Relaxed structures: BeP2

Films of BeP2 were cut with (001) or (100) faces. Each has the bulk's composition, and bare surfaces. The in-plane lattice was held at the bulk's, and all atoms relaxed.

BeP2 (P21/c), relaxed in r2SCAN+D3(BJ)-ATM:
{"group": "P2_1/c", "cell": {"a": 8.157, "b": 6.857, "c": 7.054, "beta": 102.48}, "sites": [["Be", "4e", 0.0912, 0.2495, 0.3975], ["Be", "4e", 0.3875, 0.5943, 0.2223], ["P", "4e", 0.0563, 0.7462, 0.8893], ["P", "4e", 0.2368, 0.5128, 0.4301], ["P", "4e", 0.2404, 0.5102, 0.9386], ["P", "4e", 0.3895, 0.5813, 0.7213]]}

The (001) surface of BeP2 (P21/c), 10.3 Å film, relaxed in r2SCAN+D3(BJ)-ATM:
36
Lattice="8.1567 0 0 0 6.857 0 0 0 22.4806" pbc="T T F"
P 2.882 6.776 6.424
P 1.496 5.124 6.73
P 2.816 3.538 6.896
Be 1.958 1.665 7.116
P 6.191 2.873 7.571
Be 4.546 4.129 7.937
Be 5.95 0.886 8.029
P 4.378 6.345 7.952
P 0.851 1.683 8.84
Be 0.569 5.093 8.818
P 7.611 0.047 9.094
P 7.632 3.319 9.136
P 3.557 3.492 9.874
P 3.597 6.764 9.99
Be 2.449 1.692 10.249
P 2.167 5.132 10.224
P 6.846 0.532 11.114
Be 6.866 2.754 11.063
P 5.131 3.961 11.367
Be 5.111 6.182 11.417
Be 1.371 5.12 12.232
P 1.653 1.704 12.256
P 0.224 3.336 12.49
P 0.263 0.063 12.607
P 4.345 6.747 13.344
P 4.366 3.476 13.387
P 2.969 5.112 13.641
Be 3.252 1.665 13.663
Be 7.431 0.7 14.543
P 7.599 2.917 14.528
Be 6.028 4.314 14.451
P 5.787 6.301 14.91
Be 1.862 5.094 15.365
P 1.004 0.109 15.585
P 2.324 1.695 15.751
P 0.939 3.348 16.056

The (100) surface of BeP2 (P21/c), 7.9 Å film, relaxed in HSE06:
24
Lattice="6.8681 0 0 0 7.0625 0 0 0 19.1975" pbc="T T F"
P 6.375 2.623 6.366
P 3.927 6.154 6.366
Be 4.311 2.638 6.89
Be 5.991 6.169 6.89
P 3.485 0.832 7.653
P 6.772 0.915 7.711
P 3.53 4.446 7.711
P 6.817 4.363 7.653
Be 1.719 0.869 8.86
Be 1.715 4.401 8.86
P 5.097 0.895 9.154
P 5.205 4.426 9.154
P 1.771 2.637 10.044
P 1.663 6.168 10.044
Be 5.149 2.663 10.338
Be 5.153 6.194 10.338
P 0.096 2.618 11.487
P 3.383 2.7 11.545
P 3.338 6.149 11.487
P 0.051 6.232 11.545
Be 2.557 0.895 12.307
Be 0.877 4.426 12.307
P 0.493 0.909 12.831
P 2.941 4.441 12.831

The (100) surface of BeP2 (P21/c), 7.9 Å film, relaxed in PBEsol:
24
Lattice="6.8508 0 0 0 7.0412 0 0 0 19.1975" pbc="T T F"
P 6.37 2.601 6.358
P 3.906 6.122 6.358
Be 4.315 2.618 6.92
Be 5.961 6.138 6.92
P 3.459 0.819 7.649
P 6.817 4.34 7.649
P 6.757 0.902 7.723
P 3.52 4.423 7.723
Be 1.712 0.856 8.861
Be 1.713 4.377 8.861
P 5.07 0.902 9.164
P 5.206 4.423 9.164
P 1.781 2.62 10.033
P 1.645 6.14 10.033
Be 5.139 2.665 10.337
Be 5.137 6.186 10.337
P 0.094 2.619 11.475
P 3.392 2.702 11.548
P 3.331 6.14 11.475
P 0.034 6.223 11.548
Be 2.535 0.904 12.278
Be 0.89 4.425 12.278
P 0.48 0.921 12.84
P 2.945 4.441 12.84

The (100) surface of BeP2 (P21/c), 7.9 Å film, relaxed in r2SCAN:
24
Lattice="6.888 0 0 0 7.0842 0 0 0 19.1975" pbc="T T F"
P 6.398 2.629 6.359
P 3.934 6.172 6.359
Be 4.324 2.644 6.879
Be 6.008 6.186 6.879
P 3.492 0.835 7.646
P 6.84 4.377 7.646
P 6.792 0.914 7.704
P 3.54 4.456 7.704
Be 1.723 0.872 8.858
Be 1.721 4.414 8.858
P 5.111 0.898 9.153
P 5.221 4.44 9.153
P 1.777 2.645 10.044
P 1.667 6.187 10.044
Be 5.165 2.671 10.34
Be 5.167 6.213 10.34
P 0.096 2.629 11.493
P 3.348 6.171 11.493
P 3.396 2.709 11.551
P 0.048 6.251 11.551
Be 2.564 0.9 12.318
Be 0.88 4.442 12.318
P 0.49 0.914 12.839
P 2.954 4.456 12.839

The (100) surface of BeP2 (P21/c), 7.9 Å film, relaxed in r2SCAN+D3(BJ)-ATM:
24
Lattice="6.857 0 0 0 7.0535 0 0 0 19.1975" pbc="T T F"
P 6.377 2.617 6.361
P 3.909 6.144 6.361
Be 4.303 2.632 6.882
Be 5.982 6.159 6.882
P 3.471 0.832 7.65
P 6.814 4.359 7.65
P 6.765 0.908 7.71
P 3.52 4.435 7.71
Be 1.715 0.867 8.862
Be 1.714 4.394 8.862
P 5.086 0.895 9.154
P 5.199 4.422 9.154
P 1.771 2.633 10.043
P 1.658 6.16 10.043
Be 5.142 2.661 10.336
Be 5.143 6.187 10.336
P 0.092 2.619 11.488
P 3.386 2.696 11.548
P 3.337 6.146 11.488
P 0.043 6.223 11.548
Be 2.554 0.896 12.316
Be 0.875 4.423 12.316
P 0.48 0.911 12.836
P 2.948 4.437 12.836
